Relaxed surfaces of In2Hf5B8 (P-6m2)

Miller indices refer to the conventional cell with roughly a = 3.2 Å, c = 43.4 Å. A slab's termination, or an adsorbate's site, needn't be the most stable one. Unless it was free, the lattice is the bulk crystal's, which may come from another functional.

A (0001) slab (16 B, 10 Hf and 4 In atoms), relaxed in r2SCAN with the first 26 atoms held:
30
Lattice="3.1578 0 0 -1.5789 2.7348 0 0 0 55.6087" pbc="T T F"
B 1.579 0.912 11.696
B 0 1.823 11.706
Hf 0 0 13.443
B 1.579 0.912 15.177
B 0 1.823 15.179
Hf 0 0 16.909
B 1.579 0.912 18.642
B 0 1.823 18.641
Hf 0 0 20.38
B 1.579 0.912 22.122
B 0 1.823 22.111
Hf 0 0 23.78
In 0 1.823 26.29
Hf 0 0 28.801
B 1.579 0.912 30.459
B 0 1.823 30.469
Hf 0 0 32.201
B 1.579 0.912 33.939
B 0 1.823 33.94
Hf 0 0 35.672
B 1.579 0.912 37.404
B 0 1.823 37.402
Hf 0 0 39.138
B 1.579 0.912 40.884
B 0 1.823 40.875
Hf 0 0 42.548
In 0 1.823 7.505
Hf 0 0 10.034
In 0 1.823 45.054
In 0 1.823 47.982

A (10-18) slab (80 B, 50 Hf and 20 In atoms), relaxed in r2SCAN with the first 76 atoms held:
150
Lattice="3.1578 0 0 0 48.8139 0 0 0 29.763" pbc="T T F"
B 0 2.753 11.791
Hf 1.579 4.71 11.752
In 0 15.163 11.895
In 1.579 21.802 12.164
Hf 0 36.176 12.232
B 1.579 38.142 12.198
B 1.579 34.213 12.268
Hf 0 12.082 12.389
B 1.579 26.371 12.415
B 1.579 10.177 12.454
Hf 0 24.475 12.484
Hf 0 0.381 12.641
B 1.579 2.343 12.605
B 1.579 47.238 12.68
Hf 1.579 31.847 13.121
B 0 33.805 13.083
B 0 29.892 13.161
B 0 5.847 13.342
Hf 1.579 7.807 13.305
B 0 9.778 13.273
In 0 17.87 13.252
In 0 42.277 13.252
B 0 46.821 13.49
Hf 1.579 44.929 13.562
B 1.579 37.315 13.823
Hf 0 39.216 13.756
B 1.579 25.562 14.049
Hf 0 27.524 14.013
B 1.579 29.482 13.975
B 1.579 1.527 14.235
Hf 0 3.484 14.197
B 1.579 5.441 14.158
In 1.579 13.937 14.339
In 0 20.577 14.609
B 0 36.916 14.643
B 0 32.987 14.713
Hf 1.579 34.95 14.677
Hf 1.579 10.856 14.834
B 0 8.952 14.899
Hf 1.579 23.249 14.929
B 0 25.145 14.86
B 0 1.117 15.05
B 0 46.013 15.125
Hf 1.579 47.969 15.086
B 1.579 32.58 15.528
B 1.579 28.667 15.606
Hf 0 30.622 15.566
B 1.579 8.552 15.718
In 1.579 16.644 15.696
In 1.579 41.051 15.696
B 1.579 4.622 15.787
Hf 0 6.582 15.75
B 1.579 45.595 15.935
Hf 0 43.704 16.007
Hf 1.579 37.99 16.201
B 0 36.09 16.268
B 0 28.256 16.42
B 0 24.337 16.494
Hf 1.579 26.298 16.458
Hf 1.579 2.258 16.642
B 0 4.215 16.603
B 0 0.301 16.68
In 0 12.712 16.784
In 1.579 19.351 17.053
Hf 0 33.724 17.122
B 1.579 35.69 17.088
B 1.579 31.761 17.157
B 1.579 7.726 17.344
Hf 0 9.631 17.279
B 1.579 23.919 17.304
Hf 0 22.023 17.374
Hf 0 46.743 17.531
B 1.579 48.705 17.494
B 1.579 44.787 17.569
Hf 1.579 29.396 18.011
B 0 31.354 17.973
Hf 0 14.262 7.368
B 1.579 12.614 7.687
Hf 1.579 10.186 8.438
B 0 12.142 8.363
B 0 8.377 8.562
Hf 0 41.466 8.815
In 1.579 16.374 8.989
B 1.579 39.81 9.049
B 1.579 7.877 9.204
Hf 0 5.904 9.312
B 1.579 4.083 9.441
B 0 39.319 9.725
Hf 1.579 37.356 9.805
B 0 35.523 9.907
B 0 11.371 10
Hf 1.579 13.319 9.958
B 0 3.575 10.083
Hf 1.579 1.62 10.221
B 0 48.572 10.317
In 1.579 43.567 10.521
B 1.579 35.026 10.556
Hf 0 33.052 10.693
B 1.579 10.974 10.812
In 1.579 18.879 10.759
B 1.579 31.222 10.812
B 1.579 7.058 10.881
Hf 0 9.019 10.908
B 1.579 48.072 10.942
Hf 0 46.225 11.124
Hf 1.579 40.469 11.337
B 0 30.705 11.45
B 0 38.528 11.367
Hf 1.579 28.727 11.595
B 0 6.643 11.69
B 0 26.859 11.721
B 0 7.222 18.034
B 0 27.459 18.075
In 0 39.835 18.146
Hf 1.579 5.378 18.171
In 0 15.405 18.16
B 0 3.395 18.311
Hf 1.579 42.465 18.439
B 0 44.371 18.392
Hf 0 36.684 18.726
B 1.579 34.815 18.807
Hf 0 25.08 18.86
B 1.579 27.039 18.881
B 1.579 2.88 18.951
B 1.579 23.137 18.96
Hf 0 1.05 19.073
B 1.579 47.886 19.211
In 1.579 11.622 19.278
B 0 34.301 19.44
Hf 1.579 32.473 19.548
In 0 18.131 19.699
B 0 30.518 19.682
Hf 1.579 20.793 19.807
B 0 22.712 19.762
B 0 47.378 19.855
B 0 43.581 20.042
Hf 1.579 45.549 19.969
B 1.579 30.009 20.323
Hf 0 28.187 20.454
B 1.579 26.215 20.566
In 1.579 38.694 20.599
B 1.579 43.057 20.71
In 1.579 14.431 20.752
Hf 0 41.4 21.001
B 0 25.708 21.202
Hf 1.579 23.899 21.336
B 0 21.929 21.41
B 1.579 21.429 22.072
In 1.579 17.058 22.227
Hf 0 19.762 22.407

A (10-17) slab (80 B, 50 Hf and 20 In atoms), relaxed in r2SCAN with the first 52 atoms held:
150
Lattice="3.1578 0 0 1.5789 47.6509 0 0 0 27.5468" pbc="T T F"
B 3.158 31.49 11.535
B 3.158 4.316 11.559
In 1.579 12.447 12.14
In 3.158 19.091 12.068
B 3.158 23.666 12.084
In 1.579 39.594 12.104
B 1.579 44.144 12.109
Hf 1.579 21.776 12.251
Hf 3.158 42.259 12.278
B 1.579 3.952 12.395
B 1.579 31.125 12.37
Hf 3.158 1.999 12.534
Hf 3.158 29.172 12.509
B 1.579 27.221 12.649
B 1.579 0.047 12.673
Hf 1.579 9.395 12.792
Hf 1.579 36.563 12.765
B 3.158 34.668 12.929
B 3.158 7.496 12.954
In 1.579 15.219 13.356
B 3.158 26.853 13.483
B 1.579 47.33 13.507
Hf 1.579 24.899 13.621
Hf 3.158 45.373 13.644
B 1.579 7.139 13.793
B 3.158 22.943 13.758
B 1.579 34.311 13.768
B 1.579 43.421 13.783
Hf 3.158 5.173 13.926
Hf 3.158 32.35 13.903
B 1.579 30.392 14.039
B 1.579 3.217 14.063
In 3.158 11.348 14.644
In 1.579 17.992 14.572
B 1.579 22.567 14.589
In 3.158 38.495 14.608
B 3.158 43.045 14.613
Hf 3.158 20.677 14.755
Hf 1.579 41.16 14.782
B 3.158 2.853 14.899
B 3.158 30.027 14.875
Hf 1.579 0.901 15.038
Hf 1.579 28.073 15.013
B 3.158 26.123 15.153
B 1.579 46.599 15.177
Hf 3.158 8.296 15.296
Hf 3.158 35.464 15.269
B 1.579 33.57 15.434
B 1.579 6.397 15.458
In 3.158 14.121 15.86
B 1.579 25.755 15.987
B 3.158 46.232 16.011
Hf 1.579 11.122 7.469
Hf 3.158 31.268 7.591
Hf 1.579 38.549 7.709
B 1.579 29.507 7.76
B 1.579 2.017 7.939
B 3.158 9.583 8.044
B 3.158 36.883 8.013
B 3.158 1.823 8.398
B 3.158 29.053 8.424
Hf 1.579 27.12 8.646
B 1.579 36.444 8.72
Hf 3.158 47.442 8.673
B 1.579 9.198 8.77
In 3.158 13.281 8.82
Hf 3.158 7.266 8.95
B 3.158 25.295 8.86
Hf 3.158 34.537 8.935
B 1.579 45.637 8.901
B 1.579 32.571 9.022
In 1.579 20.557 9.084
B 1.579 5.478 9.18
In 3.158 40.725 9.287
B 1.579 24.826 9.507
B 3.158 45.202 9.55
In 1.579 17.806 9.679
Hf 3.158 22.999 9.744
B 3.158 32.205 9.849
Hf 1.579 43.376 9.806
B 3.158 5.063 9.881
Hf 1.579 3.116 10.011
Hf 1.579 30.283 10.05
B 3.158 1.114 10.15
B 3.158 28.312 10.141
Hf 3.158 10.473 10.253
Hf 3.158 37.682 10.267
B 1.579 8.545 10.441
B 1.579 35.767 10.423
In 3.158 15.436 10.665
B 1.579 0.754 10.986
B 1.579 27.942 10.97
Hf 3.158 26.019 11.165
B 3.158 35.397 11.244
Hf 1.579 46.469 11.184
B 3.158 8.208 11.275
B 1.579 24.069 11.265
B 3.158 44.513 11.291
Hf 1.579 33.442 11.391
Hf 1.579 6.265 11.485
Hf 3.158 23.796 16.067
Hf 1.579 44.281 16.158
B 3.158 6.014 16.29
B 1.579 21.861 16.275
B 3.158 33.224 16.274
B 3.158 42.337 16.311
Hf 1.579 4.055 16.38
Hf 1.579 31.249 16.359
B 3.158 2.128 16.577
B 3.158 29.307 16.56
In 1.579 10.422 17.127
B 3.158 21.491 17.1
In 1.579 37.422 17.111
B 1.579 41.94 17.123
In 3.158 16.903 17.269
Hf 1.579 19.562 17.266
Hf 3.158 40.057 17.292
B 1.579 1.759 17.405
B 1.579 28.942 17.393
Hf 3.158 26.938 17.541
Hf 1.579 47.437 17.498
B 1.579 24.986 17.673
B 3.158 45.513 17.701
Hf 1.579 7.082 17.821
Hf 1.579 34.334 17.833
B 3.158 5.235 18.032
B 3.158 32.482 17.985
B 3.158 24.558 18.371
In 1.579 13.469 18.53
B 1.579 45.146 18.525
Hf 1.579 22.763 18.6
B 1.579 32.034 18.638
Hf 3.158 43.176 18.623
B 1.579 4.771 18.685
B 3.158 20.809 18.775
B 1.579 41.266 18.835
Hf 3.158 2.953 18.9
Hf 3.158 30.257 18.876
B 1.579 1.016 19.121
B 1.579 28.224 19.148
In 3.158 9.147 19.438
B 1.579 20.373 19.478
B 3.158 40.791 19.534
B 3.158 28.029 19.609
In 3.158 36.42 19.627
B 3.158 0.561 19.786
In 1.579 16.128 19.897
Hf 1.579 39.126 19.891
Hf 3.158 18.769 19.961
Hf 3.158 46.452 19.959

A (10-17) slab (80 B, 50 Hf and 20 In atoms), relaxed in r2SCAN with the first 77 atoms held:
150
Lattice="3.1578 0 0 1.5789 47.6509 0 0 0 29.5119" pbc="T T F"
In 1.579 22.387 11.785
B 1.579 26.962 11.801
In 3.158 42.89 11.821
B 3.158 47.44 11.826
In 3.158 15.743 11.857
Hf 3.158 25.072 11.968
Hf 1.579 45.555 11.994
B 3.158 7.248 12.112
B 3.158 34.421 12.087
Hf 1.579 32.468 12.226
Hf 1.579 5.295 12.251
B 3.158 3.343 12.39
B 3.158 30.517 12.366
Hf 3.158 12.691 12.509
Hf 3.158 39.859 12.482
B 1.579 37.964 12.646
B 1.579 10.792 12.671
In 3.158 18.515 13.073
B 1.579 2.975 13.224
B 1.579 30.149 13.2
Hf 3.158 28.195 13.338
Hf 3.158 1.018 13.361
B 3.158 10.435 13.51
B 1.579 26.239 13.475
B 3.158 37.607 13.485
B 3.158 46.717 13.5
Hf 1.579 8.469 13.643
Hf 1.579 35.646 13.62
B 3.158 6.513 13.78
B 3.158 33.688 13.756
In 3.158 21.288 14.289
B 3.158 25.863 14.306
In 1.579 41.791 14.325
B 1.579 46.341 14.33
In 1.579 14.644 14.361
Hf 1.579 23.973 14.472
Hf 3.158 44.456 14.499
B 1.579 6.149 14.616
B 1.579 33.323 14.592
Hf 3.158 31.369 14.73
Hf 3.158 4.197 14.755
B 1.579 2.244 14.894
B 1.579 29.419 14.87
Hf 1.579 11.592 15.013
Hf 1.579 38.76 14.986
B 3.158 9.693 15.175
B 3.158 36.866 15.151
In 1.579 17.417 15.577
B 3.158 1.877 15.728
B 3.158 29.051 15.704
Hf 1.579 27.097 15.842
Hf 3.158 47.57 15.865
B 1.579 9.336 16.014
B 3.158 25.14 15.979
B 1.579 36.509 15.989
B 1.579 45.618 16.004
Hf 3.158 7.37 16.147
Hf 3.158 34.547 16.124
B 1.579 5.415 16.285
B 1.579 32.589 16.261
In 1.579 20.189 16.794
B 1.579 24.765 16.81
In 3.158 40.693 16.83
B 3.158 45.243 16.835
In 3.158 13.545 16.865
Hf 3.158 22.875 16.976
Hf 1.579 43.358 17.003
B 3.158 5.05 17.12
B 3.158 32.224 17.096
Hf 1.579 30.27 17.234
Hf 1.579 3.098 17.259
B 3.158 1.146 17.398
B 3.158 28.32 17.374
Hf 3.158 10.494 17.517
Hf 3.158 37.662 17.491
B 1.579 8.595 17.68
B 1.579 35.767 17.655
Hf 3.158 14.608 7.38
B 1.579 12.979 7.783
B 1.579 39.963 7.956
B 3.158 39.764 8.411
B 3.158 12.543 8.484
Hf 1.579 37.709 8.633
Hf 1.579 10.592 8.66
B 3.158 8.791 8.88
In 1.579 16.803 8.889
B 3.158 35.911 8.867
B 1.579 8.327 9.548
B 1.579 35.474 9.533
Hf 3.158 33.521 9.731
Hf 3.158 6.361 9.761
B 1.579 4.544 9.976
Hf 1.579 13.801 10.016
B 1.579 31.713 9.95
Hf 1.579 40.931 10.014
B 3.158 39.023 10.133
B 3.158 11.859 10.158
In 1.579 19.394 10.533
B 3.158 4.065 10.644
B 3.158 31.233 10.62
Hf 1.579 2.098 10.886
Hf 1.579 29.269 10.863
B 1.579 11.504 10.99
B 1.579 38.668 10.969
B 3.158 0.236 11.105
B 3.158 27.41 11.084
Hf 3.158 9.558 11.187
B 1.579 34.763 11.245
Hf 3.158 36.732 11.156
B 1.579 7.6 11.268
In 3.158 16.304 18.106
B 1.579 0.783 18.243
B 1.579 27.962 18.217
Hf 3.158 26.003 18.303
Hf 1.579 46.472 18.33
B 3.158 8.129 18.396
B 1.579 24.069 18.504
B 3.158 35.396 18.487
B 3.158 44.538 18.53
Hf 1.579 6.291 18.626
Hf 1.579 33.416 18.59
B 3.158 31.493 18.832
B 3.158 4.319 18.87
B 3.158 23.687 19.326
In 1.579 12.588 19.415
In 1.579 39.6 19.375
B 1.579 44.148 19.354
B 1.579 3.837 19.535
In 3.158 19.108 19.496
Hf 1.579 21.772 19.472
B 1.579 31.027 19.508
Hf 3.158 42.247 19.484
Hf 3.158 29.193 19.724
Hf 3.158 2.015 19.751
B 1.579 27.232 19.945
B 1.579 0.043 19.976
Hf 1.579 36.578 19.959
B 3.158 26.759 20.607
B 1.579 47.218 20.637
In 1.579 15.462 20.743
Hf 1.579 24.958 20.836
Hf 3.158 45.404 20.862
B 3.158 22.992 21.01
B 1.579 43.433 21.048
B 1.579 22.529 21.7
B 3.158 42.931 21.729
In 3.158 38.505 21.876
In 1.579 18.171 22.073
Hf 3.158 20.881 22.121
Hf 1.579 41.27 22.081

A (10-16) slab (80 B, 50 Hf and 20 In atoms), relaxed in r2SCAN with the first 91 atoms held:
150
Lattice="3.1578 0 0 0 46.6196 0 0 0 31.4488" pbc="T T F"
B 0 38.226 11.992
B 1.579 30.763 12.107
Hf 1.579 36.274 12.232
B 0 7.836 12.251
B 1.579 0.373 12.367
Hf 0 13.293 12.355
Hf 0 28.819 12.35
Hf 1.579 5.894 12.495
B 0 34.326 12.473
B 1.579 11.405 12.62
In 0 19.139 12.606
B 1.579 26.873 12.592
In 1.579 42.449 12.606
Hf 0 45.119 12.636
B 0 3.952 12.739
B 1.579 34.006 13.327
B 0 26.542 13.442
Hf 1.579 39.457 13.429
B 0 11.093 13.476
B 1.579 3.63 13.591
Hf 0 32.063 13.57
Hf 1.579 9.138 13.715
In 0 21.973 13.672
Hf 1.579 24.664 13.71
B 0 37.574 13.695
Hf 0 1.682 13.833
B 1.579 30.123 13.815
B 0 7.192 13.957
In 1.579 15.342 14.1
B 1.579 46.36 14.077
B 1.579 37.263 14.552
B 0 29.8 14.667
B 1.579 6.873 14.811
Hf 0 35.312 14.792
Hf 1.579 12.33 14.915
Hf 1.579 27.857 14.91
B 0 46.03 14.927
B 1.579 33.363 15.033
Hf 0 4.931 15.055
B 0 10.442 15.179
In 1.579 18.176 15.166
B 0 25.91 15.152
In 0 41.486 15.166
Hf 1.579 44.156 15.196
B 1.579 2.989 15.298
B 0 33.044 15.887
B 1.579 10.131 16.036
B 1.579 25.58 16.002
Hf 0 38.495 15.989
Hf 1.579 31.1 16.13
B 0 2.667 16.151
In 1.579 21.01 16.231
Hf 0 8.175 16.274
Hf 0 23.702 16.27
B 1.579 36.612 16.255
Hf 1.579 0.72 16.393
B 0 29.16 16.374
B 1.579 6.23 16.517
B 0 45.398 16.637
In 0 14.38 16.66
B 0 36.3 17.111
B 1.579 28.838 17.227
B 0 5.911 17.371
Hf 1.579 34.349 17.352
Hf 0 11.367 17.475
Hf 0 26.894 17.47
B 1.579 45.067 17.486
Hf 1.579 3.969 17.615
B 0 32.401 17.593
B 1.579 9.48 17.739
In 0 17.214 17.725
B 1.579 24.947 17.712
In 1.579 40.523 17.725
Hf 0 43.194 17.756
B 0 2.026 17.858
B 1.579 32.081 18.447
Hf 1.579 37.532 18.548
B 0 9.168 18.596
B 0 24.617 18.562
B 1.579 1.704 18.711
Hf 0 30.138 18.69
Hf 1.579 7.212 18.834
In 0 20.048 18.791
Hf 1.579 22.739 18.829
B 0 35.649 18.814
B 1.579 28.198 18.934
Hf 0 46.377 18.953
B 0 5.267 19.077
In 1.579 13.417 19.22
B 1.579 44.435 19.196
B 1.579 35.338 19.671
B 1.579 13.128 7.817
B 0 12.952 8.287
Hf 1.579 10.925 8.622
B 0 39.332 8.9
B 0 9.147 8.956
B 1.579 39.16 9.364
B 1.579 8.745 9.645
Hf 0 37.116 9.688
Hf 1.579 14.222 9.813
Hf 0 6.808 9.948
B 1.579 35.323 10.009
B 0 12.32 10.056
B 1.579 5.014 10.265
B 0 34.924 10.708
B 1.579 12.013 10.908
Hf 0 40.412 10.902
B 0 4.573 10.96
Hf 1.579 32.981 11.028
B 1.579 38.517 11.125
Hf 0 10.088 11.197
Hf 1.579 2.623 11.307
In 0 16.425 11.28
B 1.579 8.131 11.391
B 0 31.197 11.366
B 0 0.776 11.623
B 1.579 4.851 19.823
B 0 27.884 19.797
Hf 0 33.353 19.875
Hf 1.579 10.449 19.988
Hf 1.579 25.931 19.987
B 0 44.102 20.058
Hf 0 3.033 20.154
B 1.579 31.445 20.221
In 1.579 16.253 20.281
B 0 24.007 20.291
In 0 39.567 20.326
Hf 1.579 42.213 20.294
B 1.579 1.074 20.507
B 0 31.015 20.921
B 1.579 23.667 21.134
Hf 0 36.586 21.074
B 0 0.632 21.198
Hf 1.579 29.193 21.233
Hf 0 21.76 21.368
In 1.579 19.094 21.497
Hf 1.579 45.44 21.503
B 0 27.242 21.565
In 0 12.436 21.836
B 0 43.482 21.79
B 1.579 26.804 22.25
B 1.579 43.018 22.499
Hf 0 25.009 22.572
In 0 15.387 22.932
B 1.579 23.049 22.854
In 1.579 38.609 22.885
Hf 0 41.379 22.939
B 0 22.609 23.562
Hf 1.579 20.973 24.039
In 0 18.228 24.098

A (10-15) slab (64 B, 40 Hf and 16 In atoms), relaxed in r2SCAN with the first 62 atoms held:
120
Lattice="3.1578 0 0 1.5789 45.7287 0 0 0 28.9065" pbc="T T F"
B 1.579 27.451 11.826
Hf 1.579 3.187 11.866
Hf 1.579 40.062 11.957
B 3.158 1.262 12.218
B 1.579 34.614 12.161
Hf 3.158 13.879 12.35
In 3.158 19.73 12.273
B 3.158 38.197 12.328
Hf 3.158 32.687 12.512
B 3.158 8.424 12.551
B 1.579 12.009 12.719
B 3.158 27.169 12.693
Hf 1.579 6.499 12.903
B 1.579 30.764 12.865
B 1.579 0.98 13.084
Hf 1.579 25.308 13.066
In 3.158 22.619 13.178
B 1.579 37.934 13.201
B 3.158 4.574 13.255
Hf 3.158 36 13.55
Hf 1.579 44.853 13.458
B 3.158 11.746 13.592
In 3.158 42.185 13.578
B 3.158 30.49 13.734
Hf 1.579 9.806 13.94
B 1.579 34.068 13.9
In 1.579 16.023 13.977
B 1.579 4.3 14.125
Hf 1.579 28.563 14.085
B 3.158 7.877 14.291
B 3.158 26.633 14.436
Hf 3.158 2.369 14.475
Hf 3.158 39.245 14.567
B 1.579 0.444 14.827
B 3.158 33.797 14.77
In 1.579 18.912 14.882
B 1.579 37.38 14.938
Hf 1.579 13.061 14.96
Hf 1.579 31.87 15.122
B 1.579 7.607 15.161
B 3.158 11.191 15.329
B 1.579 26.351 15.303
Hf 3.158 5.682 15.513
B 3.158 29.946 15.474
B 3.158 0.162 15.694
Hf 3.158 24.49 15.675
In 1.579 21.801 15.788
B 3.158 37.117 15.811
B 1.579 3.756 15.865
Hf 3.158 44.035 16.068
B 1.579 10.928 16.202
Hf 1.579 35.182 16.16
In 1.579 41.367 16.187
B 1.579 29.672 16.344
Hf 3.158 8.988 16.549
B 3.158 33.25 16.51
In 3.158 15.205 16.587
B 3.158 3.482 16.734
Hf 3.158 27.745 16.695
B 1.579 7.06 16.9
B 1.579 25.815 17.046
Hf 1.579 1.552 17.085
B 1.579 13.457 7.815
B 3.158 13.306 8.299
Hf 1.579 11.308 8.75
B 3.158 9.551 9.189
Hf 1.579 14.659 9.741
B 1.579 9.194 9.899
Hf 1.579 33.398 9.989
B 1.579 38.877 10.031
B 3.158 12.781 10.104
Hf 3.158 7.281 10.31
B 3.158 31.662 10.334
B 3.158 38.731 10.53
B 1.579 5.511 10.726
B 1.579 12.52 10.971
B 1.579 31.269 11.045
Hf 1.579 36.777 10.974
In 3.158 16.927 11.115
B 3.158 34.858 11.29
B 3.158 5.102 11.436
Hf 3.158 10.618 11.377
Hf 3.158 29.346 11.505
B 1.579 8.678 11.679
Hf 1.579 38.453 17.204
B 1.579 32.975 17.385
Hf 3.158 12.282 17.524
In 3.158 18.082 17.475
B 1.579 45.378 17.47
B 3.158 36.587 17.558
B 3.158 6.689 17.666
Hf 3.158 30.999 17.757
B 3.158 25.535 17.924
Hf 1.579 4.893 18.1
Hf 1.579 23.637 18.241
B 1.579 29.087 18.155
B 3.158 45.079 18.333
B 1.579 36.327 18.418
In 3.158 20.97 18.502
B 3.158 2.961 18.57
Hf 3.158 34.423 18.713
Hf 1.579 43.207 18.65
B 3.158 28.729 18.893
In 3.158 40.563 18.895
B 1.579 32.465 19.194
B 1.579 2.56 19.28
In 1.579 14.355 19.279
Hf 1.579 26.938 19.285
Hf 3.158 0.769 19.689
B 3.158 24.985 19.676
B 3.158 32.306 19.68
Hf 3.158 37.636 19.775
B 3.158 44.548 20.09
In 1.579 17.297 20.166
B 1.579 24.582 20.395
B 1.579 44.119 20.818
Hf 3.158 22.953 20.939
In 1.579 20.205 21.15
Hf 3.158 42.511 21.361
In 1.579 39.745 21.486

A (10-14) slab (64 B, 40 Hf and 16 In atoms), relaxed in r2SCAN with the first 54 atoms held:
120
Lattice="3.1578 0 0 0 44.9867 0 0 0 28.106" pbc="T T F"
B 1.579 38.505 11.782
In 0 20.277 11.912
B 0 27.728 11.9
B 1.579 31.327 11.862
In 0 42.77 11.912
B 0 5.645 12.003
B 1.579 9.227 11.961
Hf 0 36.593 12.243
Hf 0 14.44 12.328
Hf 1.579 25.892 12.38
Hf 1.579 3.738 12.465
In 0 23.214 12.648
B 0 31.103 12.746
B 1.579 34.685 12.704
B 0 9.007 12.846
B 1.579 12.595 12.805
B 0 1.837 12.928
Hf 0 39.892 13.07
Hf 1.579 29.2 13.209
Hf 1.579 7.105 13.309
B 1.579 38.052 13.548
B 0 34.465 13.589
B 0 12.383 13.692
B 0 27.294 13.671
B 1.579 1.605 13.81
B 0 5.203 13.772
In 1.579 16.675 13.828
Hf 1.579 32.562 14.052
Hf 1.579 10.467 14.151
Hf 0 44.762 14.291
B 0 37.84 14.435
B 0 30.662 14.515
B 0 8.562 14.614
In 1.579 19.612 14.564
B 1.579 27.063 14.553
In 1.579 42.105 14.564
B 1.579 4.98 14.656
Hf 1.579 35.928 14.896
Hf 1.579 13.775 14.981
Hf 0 25.227 15.032
Hf 0 3.073 15.117
In 1.579 22.549 15.301
B 1.579 30.438 15.399
B 0 34.02 15.357
B 1.579 8.342 15.498
B 0 11.93 15.458
B 1.579 1.172 15.581
Hf 1.579 39.227 15.722
Hf 0 28.535 15.862
Hf 0 6.44 15.961
B 1.579 33.8 16.242
B 0 37.387 16.201
B 1.579 11.718 16.345
B 1.579 26.629 16.323
B 1.579 13.764 7.816
Hf 1.579 8.325 8.11
B 0 13.648 8.327
B 0 6.624 8.566
B 1.579 39.257 8.573
Hf 1.579 11.727 8.887
Hf 1.579 33.779 8.851
B 0 39.142 9.077
B 1.579 6.278 9.29
B 0 9.836 9.322
B 0 32.078 9.311
Hf 1.579 37.21 9.632
Hf 1.579 15.071 9.673
Hf 0 4.408 9.847
B 1.579 31.73 10.035
B 0 35.306 10.056
B 1.579 9.621 10.188
B 0 13.233 10.153
B 1.579 2.601 10.34
Hf 1.579 40.553 10.433
Hf 0 29.847 10.602
Hf 0 7.762 10.708
In 0 17.413 10.935
B 1.579 35.089 10.926
B 0 38.714 10.897
B 1.579 13.012 11.026
B 0 2.254 11.053
B 1.579 5.848 11.119
B 1.579 28.043 11.123
Hf 0 33.226 11.448
Hf 0 11.115 11.513
Hf 1.579 0.489 11.657
B 0 0.947 16.479
B 1.579 4.52 16.486
In 0 16.011 16.544
Hf 0 9.857 16.749
Hf 0 31.845 16.73
Hf 1.579 44.076 16.906
B 1.579 37.193 17.08
B 0 4.209 17.243
In 0 18.95 17.203
B 0 26.401 17.217
B 1.579 29.96 17.239
B 1.579 7.938 17.341
In 0 41.442 17.3
Hf 0 35.311 17.488
Hf 0 13.152 17.588
Hf 1.579 24.527 17.645
Hf 1.579 2.435 17.748
B 0 7.805 17.837
B 0 29.647 17.996
In 0 21.882 18.059
B 1.579 33.388 18.083
B 0 0.506 18.261
Hf 0 38.578 18.353
Hf 1.579 27.881 18.493
B 0 33.254 18.577
B 1.579 0.125 19.013
B 0 25.957 19
In 1.579 15.281 19.262
B 1.579 25.595 19.742
Hf 0 43.539 19.651
In 1.579 18.298 19.935
In 1.579 40.783 19.937
Hf 0 24.003 20.381
In 1.579 21.269 20.75

A (10-13) slab (64 B, 40 Hf and 16 In atoms), relaxed in r2SCAN with the first 54 atoms held:
120
Lattice="3.1578 0 0 1.5789 44.401 0 0 0 28.6275" pbc="T T F"
B 3.158 2.75 11.847
In 3.158 23.744 12.084
B 1.579 38.61 12.096
B 1.579 9.741 12.234
Hf 3.158 14.967 12.289
Hf 1.579 29.754 12.286
Hf 1.579 0.951 12.436
B 3.158 35.032 12.351
B 3.158 6.169 12.49
B 1.579 13.154 12.875
B 3.158 27.878 12.861
Hf 1.579 33.16 12.926
In 1.579 42.717 12.868
B 3.158 38.451 12.994
Hf 1.579 4.293 13.064
B 3.158 9.575 13.13
B 3.158 31.291 13.503
B 3.158 2.423 13.64
Hf 1.579 36.571 13.568
Hf 1.579 7.704 13.706
In 1.579 17.288 13.653
B 3.158 12.995 13.773
B 1.579 27.7 13.755
B 3.158 34.694 14.142
In 1.579 20.263 14.212
Hf 1.579 39.913 14.196
B 3.158 5.833 14.282
Hf 1.579 11.11 14.346
Hf 3.158 25.897 14.344
B 1.579 31.121 14.398
B 1.579 2.244 14.534
In 1.579 23.239 14.771
B 3.158 38.104 14.784
B 3.158 9.236 14.921
Hf 1.579 14.462 14.976
Hf 3.158 29.248 14.974
B 1.579 34.526 15.039
Hf 3.158 0.446 15.124
B 1.579 5.664 15.177
B 1.579 27.373 15.549
B 3.158 12.649 15.563
Hf 3.158 32.654 15.614
In 3.158 42.211 15.556
B 1.579 37.946 15.681
Hf 3.158 3.788 15.752
B 1.579 9.069 15.818
B 1.579 30.786 16.19
B 1.579 1.917 16.328
In 3.158 16.782 16.34
Hf 3.158 36.065 16.255
Hf 3.158 7.199 16.394
B 3.158 27.195 16.443
B 1.579 12.49 16.461
B 1.579 34.188 16.83
B 1.579 13.999 7.829
B 3.158 13.912 8.328
Hf 1.579 11.981 9.016
Hf 1.579 15.426 9.596
B 3.158 10.291 9.662
B 3.158 39.025 9.74
B 3.158 13.61 10.187
Hf 3.158 33.582 10.334
B 1.579 38.936 10.252
B 1.579 10.017 10.406
B 1.579 28.26 10.509
In 3.158 17.828 10.691
B 1.579 31.906 10.887
Hf 3.158 37.047 10.915
B 3.158 28.171 11.013
Hf 3.158 8.158 11.055
B 1.579 13.454 11.078
B 1.579 2.859 11.286
B 1.579 35.172 11.459
Hf 3.158 40.417 11.525
In 3.158 20.696 11.615
B 1.579 6.448 11.685
Hf 3.158 11.614 11.706
Hf 1.579 26.329 11.705
B 3.158 31.642 11.674
In 3.158 19.769 16.853
Hf 3.158 39.425 16.909
B 1.579 5.362 16.985
Hf 3.158 10.574 16.997
Hf 1.579 25.385 17.064
B 3.158 30.6 17.072
B 3.158 1.72 17.205
In 3.158 22.71 17.531
B 1.579 37.622 17.48
Hf 3.158 13.983 17.616
Hf 1.579 28.715 17.605
B 1.579 8.761 17.681
B 3.158 34.012 17.73
B 3.158 5.176 17.869
Hf 3.158 44.34 17.855
B 3.158 26.887 18.242
Hf 1.579 32.095 18.33
In 1.579 41.715 18.323
Hf 1.579 3.275 18.39
B 3.158 8.453 18.434
B 3.158 37.459 18.365
B 3.158 30.239 18.911
Hf 1.579 35.607 18.88
B 3.158 1.451 19.029
Hf 1.579 6.715 19.06
In 1.579 16.249 19.104
B 1.579 26.723 19.129
In 1.579 19.278 19.623
B 3.158 33.712 19.584
Hf 1.579 38.918 19.557
B 3.158 4.861 19.719
Hf 3.158 24.916 19.705
B 1.579 29.978 19.68
B 1.579 1.288 19.916
B 1.579 33.623 20.088
Hf 3.158 28.287 20.238
In 1.579 22.283 20.306
B 1.579 4.563 20.461
Hf 1.579 43.916 20.529
Hf 3.158 2.871 21.021
In 3.158 41.235 20.994
